Relaxed point defects in La4Bi2O9 (P1)

Each is one defect in a periodic cell, named by the atoms that it adds and removes. Nearby atoms may have rearranged, and its site needn't be the most stable one. Unless it was free, the lattice is the bulk crystal's, which may come from another functional.

O in place of one La atom (Bi8La15O37, charge -3), loosely relaxed in r2SCAN:
60
Lattice="5.1996 -2.989 8.78 -6.4268 -2.8774 8.8822 0.3745 -11.6774 0.1167" pbc="T T T"
O -1.029 -1.546 1.529
La 0.289 -3.116 3.033
O -0.527 -13.033 4.411
O -1.584 -6.492 4.557
O 1.88 -10.607 4.903
O 0.874 -4.195 5.042
O 2.518 -11.948 5.182
La 0.204 -11.876 6.32
La -0.373 -5.874 6.402
Bi -3.441 -8.839 6.546
Bi 2.211 -3.09 6.523
Bi 2.59 -8.899 6.599
Bi -3.556 -3.144 6.561
O -1.474 -10.393 7.355
O 4.13 -10.199 7.405
O -4.662 -7.275 7.384
O 3.909 -4.417 7.384
O -1.457 -13.281 7.517
O -1.901 -4.507 7.5
O -4.409 -13.174 7.635
O 4.032 -7.356 7.575
O 4.344 -13.102 7.686
O 1.103 -7.378 7.719
O 1.393 -13.26 7.837
O 1.384 -10.175 7.827
O -1.814 -7.435 7.776
O 1.109 -4.377 7.855
O -4.426 -10.145 7.956
O -4.687 -4.329 7.973
La -2.737 -11.809 8.727
La -0.432 -8.895 8.816
La 5.506 -14.619 8.905
La 2.687 -5.903 8.946
La -0.647 -2.977 8.855
La -6.18 -8.597 9.029
La 2.924 -11.772 9.095
La -3.215 -5.96 9.137
O 3.892 -13.542 10.411
O -1.388 -13.038 10.416
O -2.099 -10.163 10.354
O 4.166 -10.176 10.365
O -4.561 -7.563 10.424
O -1.754 -4.391 10.425
O 3.993 -7.382 10.513
O -1.553 -7.415 10.787
O 1.305 -10.811 10.854
O 1.441 -5.007 10.923
O -4.385 -4.728 11.129
Bi 2.763 -9.088 11.486
Bi -2.925 -8.742 11.666
Bi 3.28 -15.134 11.772
Bi -2.698 -14.928 11.969
La -0.511 -11.554 11.965
La -0.437 -5.735 11.986
O -1.492 -9.726 13.135
O -1.274 -15.823 13.317
O 0.156 -12.698 13.885
O 0.092 -6.968 13.868
La -0.92 -8.728 15.153
La -0.788 -14.558 15.258

O in place of one La atom (Bi8La15O37, charge -5), loosely relaxed in r2SCAN:
60
Lattice="5.1996 -2.989 8.78 -6.4268 -2.8774 8.8822 0.3745 -11.6774 0.1167" pbc="T T T"
O -0.696 -7.331 1.551
O -0.864 -4.408 1.817
La 0.695 -9.01 3.013
La 0.173 -2.795 3.124
O -0.744 -12.734 4.395
O -0.807 -7.111 4.421
O 0.771 -3.975 5.043
O 1.092 -10.068 5.063
La -0.203 -5.841 6.349
La -0.154 -11.627 6.429
Bi -3.403 -2.952 6.377
Bi -3.396 -8.89 6.492
Bi 2.402 -8.891 6.593
Bi 2.342 -3.009 6.555
O -4.54 -13.272 7.078
O -1.673 -10.049 7.079
O 4.054 -10.232 7.348
O -1.772 -4.442 7.317
O -1.59 -13.312 7.409
O 3.924 -4.427 7.36
O -1.774 -7.245 7.522
O 3.993 -7.322 7.634
O 1.381 -13.101 7.692
O 4.309 -13.124 7.699
O 1.117 -7.288 7.744
O -4.588 -9.982 7.835
O -4.712 -7.132 7.816
O -4.53 -4.193 7.765
O 1.214 -4.26 7.913
O 1.281 -10.121 7.988
La -0.278 -14.531 8.839
La -0.608 -8.73 8.807
La -3.054 -5.816 8.915
La -5.825 -14.38 9.013
La 2.957 -11.73 9.001
La 2.73 -5.865 8.968
O -1.798 -4.283 10.237
O 4.109 -4.368 10.268
O -1.611 -7.184 10.407
O 4.119 -13.266 10.588
O -4.531 -13.459 10.66
O -1.276 -10.041 10.668
O -0.938 -13.368 10.794
O 1.469 -5.141 11.02
O -4.368 -4.945 11.02
O 1.862 -10.955 11.117
Bi -2.705 -14.769 11.615
Bi 3.133 -14.993 11.653
Bi 3.22 -9.31 11.669
La -0.621 -5.732 11.93
La -0.123 -11.715 12.018
O -4.102 -10.343 11.968
Bi -2.442 -9.075 12.101
O -1.469 -15.764 13.278
O -1.366 -10.312 13.519
O -0.292 -7.359 13.467
O 0.694 -13.143 13.733
La -0.652 -14.583 15.158
La -0.869 -8.705 15.252
La -1.022 -11.616 17.632

O in place of one La atom (Bi8La15O37, charge +2, atomic moments summing to 0.9 μB), loosely relaxed in r2SCAN:
60
Lattice="5.1996 -2.989 8.78 -6.4268 -2.8774 8.8822 0.3745 -11.6774 0.1167" pbc="T T T"
O -1.003 -1.403 1.439
O -0.999 -4.377 1.7
La 0.226 -2.89 3.09
La 0.041 -8.671 3.305
O 2.167 -7.831 3.539
O -0.535 -12.799 4.355
O -1.233 -6.933 4.4
O 0.796 -4.192 4.984
O 0.435 -9.785 5.253
La -0.277 -5.92 6.303
La -0.186 -11.741 6.439
Bi 2.259 -8.926 6.407
Bi 2.217 -3.099 6.404
Bi -3.495 -3.191 6.771
Bi -3.41 -8.915 6.907
O -4.552 -13.395 7.163
O 4.012 -4.371 7.248
O -1.612 -13.532 7.304
O 4.035 -10.246 7.321
O 4.097 -7.245 7.412
O -1.941 -4.589 7.377
O 1.32 -13.188 7.601
O 4.289 -13.061 7.621
O 1.177 -7.393 7.633
O -1.75 -7.594 7.698
O -4.603 -7.276 7.657
O 1.275 -10.257 7.807
O 1.166 -4.352 7.799
O -1.771 -10.451 7.99
O -4.667 -10.102 8.084
O -4.631 -4.338 8.105
La 5.224 -8.765 8.709
La -0.528 -2.949 8.788
La 2.873 -11.693 8.892
La 2.783 -5.841 8.856
O -2.193 -11.203 9.145
La -0.175 -8.809 9.094
La -2.993 -6.017 9.157
O -1.822 -10.389 10.332
O -1.584 -4.477 10.271
O 4.154 -10.207 10.363
O 4.265 -13.253 10.585
O -1.236 -7.333 10.583
O 1.3 -10.399 10.764
O -0.781 -13.477 10.917
O 1.533 -5.059 10.892
O -4.127 -5.182 11.182
Bi 2.906 -8.976 11.578
Bi -2.422 -15.004 11.676
Bi 3.284 -15.04 11.667
Bi -3.081 -9.155 11.772
La -0.227 -11.591 11.996
La -0.281 -5.804 11.979
O -1.458 -9.602 12.995
O -1.225 -15.728 13.224
O 0.886 -7.029 13.868
O 0.565 -12.523 13.995
La -0.841 -8.769 15.194
La -0.667 -14.563 15.268
La -0.877 -17.392 17.687

O in place of one La atom (Bi8La15O37, charge -2, atomic moments summing to 0.8 μB), loosely relaxed in r2SCAN:
60
Lattice="5.1996 -2.989 8.78 -6.4268 -2.8774 8.8822 0.3745 -11.6774 0.1167" pbc="T T T"
La 0.263 -5.733 0.194
O -1.018 -1.539 1.534
La 0.331 -3.079 3.025
O -0.483 -12.988 4.412
O -1.598 -6.537 4.572
O 1.728 -10.661 4.695
O 0.882 -4.216 5.026
O 2.325 -11.812 5.096
La 0.063 -11.893 6.392
La -0.378 -5.9 6.396
Bi 2.209 -3.129 6.502
Bi -3.421 -8.85 6.583
Bi -3.556 -3.152 6.58
Bi 2.622 -8.809 6.65
O -1.522 -10.417 7.447
O 4.134 -10.192 7.397
O -4.661 -7.289 7.422
O 3.898 -4.423 7.377
O -1.892 -4.499 7.478
O -1.478 -13.274 7.575
O 4.33 -13.085 7.645
O 4.013 -7.383 7.579
O -4.42 -13.173 7.675
O 1.365 -10.2 7.728
O 1.169 -7.421 7.728
O 1.377 -13.273 7.785
O -1.769 -7.446 7.827
O 1.119 -4.405 7.839
O -4.433 -10.155 7.994
O -4.692 -4.339 7.972
La -2.782 -11.827 8.805
La -0.601 -3.006 8.848
La 5.492 -14.611 8.885
La -0.397 -8.935 8.869
La 2.905 -11.753 9.048
La 2.696 -5.883 8.981
La -3.218 -5.978 9.13
O 4.134 -10.177 10.345
O 3.862 -13.544 10.382
O -2.12 -10.19 10.397
O -4.55 -7.548 10.449
O -1.715 -4.427 10.402
O -1.393 -13.124 10.49
O 4.014 -7.378 10.537
O 1.235 -10.732 10.738
O -1.527 -7.431 10.822
O 1.425 -4.975 10.89
O -4.364 -4.674 11.09
Bi 2.773 -9.072 11.496
Bi -2.93 -8.747 11.697
Bi 3.288 -15.114 11.763
Bi -2.564 -14.901 11.827
La -0.486 -11.524 11.981
La -0.406 -5.75 12.016
O -1.469 -9.722 13.146
O -1.236 -15.775 13.3
O 0.218 -12.683 13.895
O 0.106 -6.983 13.883
La -0.903 -8.731 15.158
La -0.728 -14.546 15.281

O in place of one La atom (Bi8La15O37, charge -4, atomic moments summing to 0.8 μB), loosely relaxed in r2SCAN:
60
Lattice="5.1996 -2.989 8.78 -6.4268 -2.8774 8.8822 0.3745 -11.6774 0.1167" pbc="T T T"
O -0.7 -7.327 1.555
O -0.887 -4.405 1.838
La 0.668 -8.956 3.079
La 0.162 -2.792 3.13
O -0.764 -12.738 4.394
O -0.781 -7.143 4.405
O 0.766 -3.962 5.045
O 1.048 -10.036 5.086
La -0.191 -5.852 6.339
La -0.162 -11.63 6.433
Bi -3.414 -2.948 6.373
Bi -3.389 -8.893 6.493
Bi 2.325 -3.012 6.549
Bi 2.408 -8.89 6.6
O -4.571 -13.275 7.05
O -1.678 -10.065 7.092
O -1.758 -4.452 7.309
O -1.604 -13.32 7.424
O 4.072 -10.222 7.378
O 3.948 -4.404 7.395
O -1.764 -7.259 7.501
O 4.001 -7.307 7.639
O 1.381 -13.115 7.697
O 4.316 -13.117 7.688
O 1.132 -7.298 7.729
O -4.597 -9.984 7.834
O -4.699 -7.14 7.798
O -4.521 -4.187 7.777
O 1.212 -4.273 7.904
O 1.296 -10.131 7.993
La -0.28 -14.547 8.816
La -0.591 -8.742 8.799
La -3.031 -5.838 8.883
La -5.855 -14.396 8.967
La 2.973 -11.731 8.996
La 2.727 -5.861 8.978
O -1.792 -4.303 10.214
O 4.122 -4.365 10.262
O -1.542 -7.165 10.397
O 4.24 -13.26 10.571
O -4.427 -13.572 10.748
O -1.27 -10.053 10.653
O -1.077 -13.402 10.83
O 1.458 -5.087 11.033
O -4.347 -4.937 11.029
O 1.871 -11.014 11.131
Bi -2.724 -14.796 11.539
Bi 3.16 -14.967 11.637
Bi 3.207 -9.337 11.678
La -0.615 -5.724 11.919
La -0.146 -11.729 12.013
O -4.077 -10.374 11.991
Bi -2.431 -9.082 12.084
O -1.622 -15.649 13.237
O -1.332 -10.286 13.504
O -0.336 -7.295 13.492
O 0.666 -13.139 13.725
La -0.653 -14.536 15.178
La -0.87 -8.7 15.257
La -1.019 -11.601 17.651

O in place of one Bi atom (Bi7La16O37, charge +1), loosely relaxed in r2SCAN:
60
Lattice="5.1996 -2.989 8.78 -6.4268 -2.8774 8.8822 0.3745 -11.6774 0.1167" pbc="T T T"
O -0.793 -10.264 1.837
La 0.089 -3.129 3.019
La 0.34 -8.676 3.217
O -0.609 -12.832 4.4
O -0.93 -7.017 4.444
O 0.669 -4.088 5.027
O 0.946 -9.853 5.127
La -0.018 -11.647 6.388
La -0.323 -5.843 6.398
Bi 2.486 -8.878 6.542
Bi 2.112 -3.055 6.483
Bi -3.365 -8.874 6.553
Bi -3.534 -3.058 6.958
O 3.877 -4.375 7.283
O 4.165 -10.214 7.448
O -4.562 -7.269 7.427
O -1.691 -13.334 7.515
O -1.583 -10.356 7.532
O -1.977 -4.393 7.524
O 4.223 -13.065 7.569
O 1.206 -7.312 7.555
O -4.446 -13.141 7.668
O -1.729 -7.331 7.716
O 4.168 -7.238 7.672
O 1.278 -13.192 7.769
O 1.411 -10.141 7.899
O 1.082 -4.325 7.858
O -4.442 -10.09 7.975
O -4.711 -4.287 8.174
La 5.42 -14.534 8.802
La -0.369 -8.776 8.849
La 2.684 -5.864 8.915
La 2.916 -11.659 9
La -0.206 -14.569 9.088
La -2.861 -11.617 9.1
La -6.141 -8.544 9.066
La -3.129 -6.106 9.123
O -1.103 -12.862 10.269
O 4.158 -4.441 10.271
O 4.269 -10.197 10.419
O -1.602 -10.058 10.409
O -4.819 -6.993 10.433
O 3.786 -7.417 10.642
O -1.894 -4.307 10.628
O -1.43 -7.286 10.675
O 1.353 -4.844 10.85
O 1.594 -10.884 11.026
O -4.146 -10.785 11.157
Bi 3.309 -14.997 11.713
Bi 2.908 -9.232 11.739
Bi -2.871 -8.97 11.689
La -0.365 -11.568 11.988
La -0.283 -5.816 11.996
O -2.432 -4.464 11.991
O -1.11 -15.573 13.049
O -1.484 -9.657 13.198
O 0.265 -12.702 13.933
O 0.782 -6.704 14.014
La -0.726 -14.421 15.252
La -0.908 -8.783 15.27

O in place of one Bi atom (Bi7La16O37, charge -1), relaxed in r2SCAN:
60
Lattice="5.1996 -2.989 8.78 -6.4268 -2.8774 8.8822 0.3745 -11.6774 0.1167" pbc="T T T"
O -0.924 -1.457 1.491
O -0.672 -10.251 1.794
La 0.154 -3.148 3.027
La 0.331 -8.676 3.235
O -0.573 -12.857 4.421
O -0.966 -6.973 4.438
O 0.71 -4.112 5.037
O 0.944 -9.824 5.149
La -0.017 -11.676 6.439
La -0.295 -5.796 6.438
Bi -3.341 -8.858 6.529
Bi 2.18 -3.052 6.54
Bi 2.508 -8.872 6.596
Bi -3.519 -3.042 6.634
O 3.881 -4.399 7.326
O -4.576 -7.262 7.369
O 4.24 -13.121 7.545
O -1.58 -10.306 7.495
O 4.193 -10.247 7.46
O -1.571 -13.197 7.628
O -4.433 -13.08 7.647
O -1.747 -7.34 7.645
O 1.211 -7.297 7.602
O -1.856 -4.418 7.582
O 4.131 -7.287 7.707
O 1.348 -13.166 7.779
O 1.131 -4.292 7.933
O -4.408 -10.055 7.972
O 1.434 -10.136 7.962
O -4.648 -4.262 8.027
La -0.402 -8.75 8.833
La -0.309 -14.505 9.03
La -2.828 -11.676 9.038
La 2.966 -11.703 9.003
La -3.135 -6.025 9.009
La 2.725 -5.874 8.955
La -6.11 -8.533 9.056
O -1.239 -12.919 10.42
O 4.281 -10.199 10.409
O -1.571 -10.087 10.405
O -4.796 -6.96 10.401
O -1.442 -7.286 10.564
O -1.963 -4.295 10.606
O 3.858 -7.434 10.67
O 1.551 -4.992 11.039
O 1.658 -11.02 11.086
O -4.188 -10.747 11.148
Bi 3.376 -15.048 11.701
Bi 2.892 -9.263 11.708
Bi -2.878 -9.025 11.671
La -0.389 -11.627 12.013
La -0.364 -5.852 11.984
O -2.45 -4.382 11.987
O -1.076 -15.484 12.991
O -1.67 -9.879 13.234
O 0.291 -12.759 13.927
O 0.082 -6.986 13.887
La -0.922 -8.747 15.179
La -0.679 -14.451 15.262
La -0.873 -17.433 17.632

O in place of one Bi atom (Bi7La16O37, charge -3), loosely relaxed in r2SCAN:
60
Lattice="5.1996 -2.989 8.78 -6.4268 -2.8774 8.8822 0.3745 -11.6774 0.1167" pbc="T T T"
O -0.965 -1.413 1.5
O -0.767 -10.226 1.853
La 0.132 -3.126 3.002
La 0.307 -8.64 3.2
O -0.55 -12.872 4.419
O -0.985 -6.968 4.411
O 0.771 -4.172 4.921
O 0.937 -9.786 5.112
La -0.067 -11.641 6.443
La -0.294 -5.764 6.35
Bi -3.643 -3.088 6.404
Bi -3.373 -8.813 6.495
Bi 2.22 -2.96 6.508
Bi 2.483 -8.837 6.605
O -1.999 -4.337 7.12
O -4.651 -7.224 7.272
O 3.852 -4.352 7.285
O -1.61 -10.207 7.468
O 4.119 -10.206 7.463
O -1.61 -13.081 7.565
O -1.76 -7.267 7.631
O 1.181 -7.253 7.627
O 1.318 -13.098 7.724
O 4.104 -13.114 7.668
O 4.098 -7.225 7.669
O 1.098 -4.244 7.834
O -4.731 -4.204 7.908
O -4.567 -12.904 8.016
O 1.37 -10.079 7.971
O -4.401 -9.935 7.989
La -0.458 -8.688 8.845
La -0.414 -14.536 8.906
La 2.692 -5.798 8.914
La -2.849 -11.65 9.027
La 2.886 -11.647 9.027
La -6.144 -8.465 9.004
La -3.135 -5.911 8.955
O -1.673 -4.545 10.107
O -4.848 -6.858 10.321
O -1.234 -12.953 10.437
O -1.562 -10.095 10.427
O 4.252 -10.139 10.393
O -1.559 -7.358 10.633
O 3.797 -7.372 10.642
O 1.508 -4.894 10.991
O 1.617 -10.963 11.103
O -4.205 -10.759 11.131
Bi 3.345 -15.025 11.743
Bi 2.855 -9.196 11.714
Bi -2.892 -9.017 11.665
La -0.543 -5.64 11.842
La -0.403 -11.642 12.015
O -1.721 -9.908 13.235
O -1.483 -15.83 13.384
O 0.582 -7.399 13.694
O 0.323 -12.854 13.888
O -0.981 -5.038 14.095
La -0.901 -8.673 15.088
La -0.69 -14.523 15.318
La -0.905 -17.383 17.654

O in place of one Bi atom (Bi7La16O37, charge -5), loosely relaxed in r2SCAN:
60
Lattice="5.1996 -2.989 8.78 -6.4268 -2.8774 8.8822 0.3745 -11.6774 0.1167" pbc="T T T"
O -0.972 -1.351 1.584
O -0.856 -4.441 1.793
La 0.161 -8.762 3.052
La 0.149 -2.921 3.143
O 0.002 -10.649 4.317
O -0.91 -7.124 4.369
O -1.447 -1.679 4.427
O 0.843 -4.246 4.89
La -0.203 -5.913 6.304
La -0.139 -11.746 6.378
Bi 2.331 -3.118 6.356
Bi -3.213 -8.839 6.611
Bi -3.447 -3.039 6.591
O 4.001 -4.374 7.251
O 4.266 -13.204 7.407
O 4.355 -10.388 7.386
O -1.727 -10.334 7.364
O -1.803 -4.455 7.417
O 1.416 -13.292 7.489
O -4.561 -7.245 7.572
O 1.116 -7.171 7.569
O -4.406 -13.093 7.726
O -1.726 -7.401 7.671
O 4.243 -7.122 7.663
O -1.494 -13.215 7.808
O 1.258 -4.336 7.76
O 1.103 -10.483 7.883
O -4.357 -10.048 8
O -4.612 -4.258 7.964
La 2.91 -11.649 8.73
La -0.098 -8.756 8.838
La -0.441 -2.987 8.811
La -2.848 -11.704 9.026
La 2.627 -6.036 8.976
La -3.038 -5.929 8.981
O 4.283 -13.144 10.289
O 4.204 -10.179 10.26
O -1.6 -4.49 10.269
O -1.516 -10.223 10.352
O 1.282 -7.548 10.437
O -1.205 -13.302 10.72
O -1.838 -7.413 10.674
O 1.361 -4.511 10.837
O 1.629 -10.825 11.032
O -4.117 -11.119 11.11
O -4.232 -5.084 11.129
Bi -2.838 -9.185 11.616
Bi 2.934 -9.079 11.58
La -0.139 -6.061 11.722
Bi -2.431 -15.122 11.752
Bi 3.382 -14.934 11.837
La -0.247 -11.629 12.005
O -1.482 -9.798 13.134
O -1.144 -15.903 13.206
O 0.358 -12.84 13.846
O 0.362 -7.018 13.792
La -0.587 -14.585 15.189
La -0.84 -8.718 15.201
La -1.082 -11.648 17.534
La -0.927 -17.445 17.65

O in place of one Bi atom (Bi7La16O37, charge -2, atomic moments summing to 0.9 μB), loosely relaxed in r2SCAN:
60
Lattice="5.1996 -2.989 8.78 -6.4268 -2.8774 8.8822 0.3745 -11.6774 0.1167" pbc="T T T"
O -0.97 -1.426 1.505
O -0.773 -10.236 1.85
La 0.118 -3.145 3.022
La 0.316 -8.64 3.196
O -0.529 -12.877 4.408
O -0.958 -6.949 4.408
O 0.772 -4.168 4.945
O 0.924 -9.815 5.112
La -0.047 -11.62 6.397
La -0.301 -5.768 6.368
Bi -3.386 -8.851 6.499
Bi 2.202 -2.968 6.497
Bi 2.484 -8.828 6.592
Bi -3.603 -3.014 6.572
O -1.997 -4.341 7.18
O -4.641 -7.246 7.279
O 3.847 -4.344 7.282
O 4.109 -10.18 7.433
O -1.74 -13.217 7.47
O -1.607 -10.274 7.5
O 1.183 -7.255 7.641
O 1.273 -13.091 7.707
O 4.106 -13.097 7.658
O -1.762 -7.296 7.663
O 4.12 -7.206 7.658
O 1.103 -4.247 7.837
O -4.52 -12.987 7.928
O 1.365 -10.081 7.934
O -4.429 -9.981 7.981
O -4.725 -4.22 7.969
La 5.492 -14.512 8.784
La -0.377 -14.579 8.941
La -0.441 -8.714 8.851
La 2.678 -5.798 8.923
La 2.867 -11.64 9.01
La -6.15 -8.484 9.004
La -3.133 -5.931 8.989
La -2.892 -11.636 9.061
O -1.67 -4.547 10.118
O -1.2 -12.908 10.341
O -4.859 -6.886 10.334
O 4.245 -10.153 10.385
O -1.597 -10.088 10.414
O 3.786 -7.4 10.639
O -1.561 -7.378 10.703
O 1.484 -4.834 10.945
O 1.583 -10.927 11.05
O -4.191 -10.813 11.104
Bi 3.355 -15.008 11.744
Bi 2.864 -9.192 11.711
Bi -2.883 -8.981 11.666
La -0.535 -5.598 11.852
La -0.407 -11.615 11.983
O -1.613 -9.793 13.206
O -1.497 -15.826 13.37
O 0.724 -7.244 13.731
O 0.305 -12.839 13.877
O -0.979 -5.011 14.086
La -0.906 -8.686 15.153
La -0.718 -14.526 15.281

La in place of one O atom (Bi8La17O35, charge +1), relaxed in r2SCAN:
60
Lattice="5.1996 -2.989 8.78 -6.4268 -2.8774 8.8822 0.3745 -11.6774 0.1167" pbc="T T T"
O -0.835 -10.309 1.881
O -1.006 -4.502 1.923
La 0.372 -8.798 3.218
La 0.147 -2.857 3.166
O -0.743 -12.767 4.428
O -0.746 -6.944 4.376
O 0.964 -9.958 5.114
O 0.54 -3.816 5.189
La -0.249 -5.744 6.342
La -0.083 -11.647 6.381
Bi -3.433 -8.913 6.602
Bi 2.48 -8.912 6.584
Bi 2.236 -3.061 6.557
Bi -3.514 -2.999 6.554
O -1.746 -10.227 7.42
O -1.945 -4.374 7.374
O -1.67 -13.224 7.538
O 4.108 -10.327 7.456
O 1.147 -7.309 7.533
O -1.784 -7.24 7.534
O 3.89 -4.485 7.473
O -4.471 -13.183 7.726
O 4.215 -13.216 7.715
O 1.335 -13.145 7.666
O 4.012 -7.405 7.742
O -4.688 -7.287 7.82
O -4.676 -4.31 7.849
O -4.584 -10.179 7.889
O 1.144 -4.317 7.938
O 1.337 -10.126 7.952
La -0.476 -8.638 8.641
La -0.288 -14.561 8.827
La 5.159 -2.993 8.796
La -2.968 -11.724 8.954
La 2.864 -11.732 8.999
La -6.188 -8.73 9
La -3.143 -5.878 8.965
La 2.643 -5.904 9.007
O 4.048 -4.459 10.335
O -1.804 -4.285 10.303
O 4.227 -10.339 10.397
O -1.409 -13.131 10.51
O -0.989 -7.271 10.6
O -4.21 -11.234 10.888
O -4.394 -4.937 11.006
O 1.346 -10.786 11.103
O 1.416 -5.016 11.094
Bi -3.24 -9.167 11.159
Bi -2.827 -14.812 11.543
Bi 3.163 -14.987 11.73
Bi 3.175 -9.137 11.711
La -0.091 -8.951 12.026
La -0.576 -5.481 12.009
La -0.026 -12.307 12.226
O -1.599 -15.333 13.176
O -0.128 -7.323 13.543
O -0.416 -10.494 13.613
O 0.9 -13.49 13.861
La -0.756 -14.655 15.322
La -0.948 -8.87 15.388

La in place of one O atom (Bi8La17O35, charge +3), loosely relaxed in r2SCAN:
60
Lattice="5.1996 -2.989 8.78 -6.4268 -2.8774 8.8822 0.3745 -11.6774 0.1167" pbc="T T T"
O -0.802 -7.401 1.593
O -0.791 -10.321 1.871
O -0.805 -4.544 1.928
Bi -1.731 -6.174 2.957
La 0.478 -8.92 3.231
La 0.125 -2.787 3.199
O -0.776 -12.709 4.423
O -0.45 -6.995 4.365
O 0.953 -9.986 5.162
O 0.514 -3.828 5.19
La -0.081 -11.686 6.416
La -0.247 -5.765 6.372
Bi -3.561 -2.976 6.499
Bi 2.192 -3.041 6.545
Bi -3.398 -8.935 6.629
Bi 2.441 -8.918 6.572
O -2.015 -4.388 7.308
O -1.683 -13.243 7.528
O -1.715 -10.301 7.505
O 4.113 -10.298 7.471
O -4.746 -7.287 7.548
O 1.137 -7.332 7.534
O 3.833 -4.47 7.456
O -1.819 -7.262 7.617
O -4.491 -13.155 7.708
O 1.331 -13.164 7.715
O 4.186 -13.189 7.714
O 3.966 -7.342 7.712
O -4.757 -4.295 7.786
O 1.127 -4.345 7.921
O 1.368 -10.141 7.983
O -4.487 -10.122 8.059
La -0.438 -8.682 8.648
La -0.679 -2.927 8.68
La -3.237 -5.802 8.814
La 5.127 -2.983 8.765
La -2.941 -11.808 8.942
La 2.877 -11.749 9.04
La 2.584 -5.887 9.024
O 4.028 -4.452 10.318
O -1.83 -4.361 10.253
O -1.387 -13.218 10.449
O -0.687 -7.352 10.644
O -4.38 -5.039 10.982
O 1.442 -5.029 11.143
O -3.84 -11.478 11.203
O 1.3 -10.778 11.231
Bi -2.846 -14.897 11.522
Bi -2.962 -9.56 11.645
Bi 3.156 -14.956 11.701
La 0.302 -8.748 12.047
La -0.58 -5.431 11.986
La -0.304 -12.169 12.15
O -1.311 -10.114 13.072
O -1.613 -15.377 13.169
O -0.114 -7.204 13.609
O 0.535 -13.157 13.953
La -0.796 -14.629 15.327
La -1.115 -8.767 15.29
La -1.048 -11.666 17.652

La in place of one O atom (Bi8La17O35, charge +5), loosely relaxed in r2SCAN:
60
Lattice="5.1996 -2.989 8.78 -6.4268 -2.8774 8.8822 0.3745 -11.6774 0.1167" pbc="T T T"
O -0.695 -10.203 1.503
O -0.826 -7.295 1.6
O -1.178 -1.467 1.695
O -0.825 -4.455 1.839
La 0.4 -8.901 3.163
La 0.131 -2.845 3.199
O -0.767 -7.134 4.427
O -1.16 -13.035 4.578
O 1.127 -10.598 4.736
O 0.951 -4.075 5.082
La 2.803 -11.664 5.755
La -0.417 -11.723 6.39
La -0.285 -5.838 6.397
Bi 2.37 -3.352 6.504
Bi 2.419 -8.523 6.583
Bi -3.552 -3.046 6.576
Bi -3.203 -8.757 6.676
O 1.679 -13.104 7.331
O 4.328 -10.821 7.275
O -1.785 -4.424 7.476
O -1.637 -10.198 7.553
O 3.987 -7.587 7.642
O 4.091 -4.573 7.639
O 1.575 -10.128 7.731
O -4.63 -7.318 7.717
O -1.682 -7.326 7.728
O 1.174 -7.247 7.68
O -1.502 -13.159 7.789
O -4.418 -13.237 7.861
O -4.543 -4.402 7.892
O 1.248 -4.361 7.939
O -4.34 -10.131 7.963
La -0.528 -2.944 8.793
La -6.138 -8.823 8.894
La -0.362 -8.759 8.981
La -3.057 -5.886 9.021
La 2.776 -5.943 9.111
La -2.832 -11.707 9.171
La -6.11 -3.161 9.203
La 2.912 -11.727 9.265
O -1.742 -4.331 10.381
O -1.462 -10.223 10.477
O -1.156 -13.178 10.674
O -1.594 -7.383 10.691
O -4.658 -4.59 10.845
O 1.698 -10.745 11.013
O 1.339 -5.105 11.083
O -4.076 -10.991 11.194
Bi -2.64 -14.71 11.492
Bi 3.198 -9.173 11.744
Bi 2.973 -15.152 11.77
Bi -2.793 -9.226 11.779
La -0.164 -11.625 12.112
La -0.663 -5.797 12.055
O -1.552 -10.004 13.317
O -1.789 -15.399 13.366
O 0.724 -13 13.802
O -0.067 -6.821 14.002
La -0.137 -14.583 15.139
La -0.824 -8.744 15.243

La in place of one O atom (Bi8La17O35, charge -1), loosely relaxed in r2SCAN:
60
Lattice="5.1996 -2.989 8.78 -6.4268 -2.8774 8.8822 0.3745 -11.6774 0.1167" pbc="T T T"
O -0.895 -4.211 1.65
O -0.931 -7.179 1.788
O -0.982 -10.253 1.917
Bi -1.895 -5.643 2.937
La 0.093 -2.766 3.194
La 0.362 -8.816 3.288
O -0.855 -12.708 4.444
O -0.57 -7.503 4.797
O 1.268 -10.268 5.002
O 0.614 -3.709 5.213
La -0.298 -5.794 6.184
La -0.026 -11.627 6.389
Bi -3.393 -8.915 6.534
Bi 2.483 -8.923 6.547
Bi -3.5 -2.955 6.548
Bi 2.216 -3.002 6.617
O -1.723 -10.193 7.382
O -1.975 -4.33 7.351
O -1.659 -13.204 7.535
O 4.087 -10.273 7.483
O 1.152 -7.257 7.512
O 3.927 -4.451 7.455
O 4.022 -7.396 7.614
O -1.804 -7.163 7.576
O -4.474 -13.151 7.756
O 1.328 -13.105 7.763
O 4.227 -13.135 7.811
O -4.703 -7.243 7.791
O -4.7 -4.262 7.822
O -4.578 -10.13 7.86
O 1.308 -10.094 7.917
O 1.145 -4.276 7.969
La -0.455 -8.569 8.613
La -0.687 -2.899 8.722
La 5.508 -14.639 8.942
La -3.187 -5.848 8.94
La -2.969 -11.68 8.955
La -6.185 -8.692 8.965
La 2.661 -5.919 8.963
La 2.812 -11.629 9.189
O 3.987 -4.367 10.344
O -1.813 -4.341 10.343
O -1.625 -13.232 10.495
O -0.981 -7.378 10.634
O -4.27 -11.148 10.812
O 1.024 -11.273 10.929
O -4.464 -4.938 10.966
Bi -3.176 -9.141 11.136
O 1.408 -5.083 11.099
Bi -2.845 -14.859 11.604
Bi 3.051 -14.953 11.728
La 0.057 -9.158 11.925
La -0.553 -5.621 12.011
La -0.203 -12.511 12.296
O -1.471 -15.309 13.182
O -0.03 -7.478 13.467
O -0.34 -10.594 13.596
O 0.992 -13.539 13.906
La -0.921 -8.85 15.316
La -0.773 -14.645 15.387
